Relaxed crystal structures

KNO2 (Imm2), relaxed in r2SCAN:
{"group": "Imm2", "cell": {"a": 4.143, "b": 5.801, "c": 6.314}, "sites": [["K", "2a", 0, 0, 0.573], ["N", "2a", 0, 0, 0.1052], ["O", "4d", 0, 0.1832, -0.0014]]}

CsAsO2 (Ama2), relaxed in r2SCAN:
{"group": "Ama2", "cell": {"a": 5.281, "b": 14.895, "c": 5.381}, "sites": [["Cs", "4b", 0.25, 0.8495, 0.674], ["As", "4b", 0.25, 0.0618, 0.1572], ["O", "4a", 0, 0, -0.006], ["O", "4b", 0.25, 0.1586, 0.9947]]}
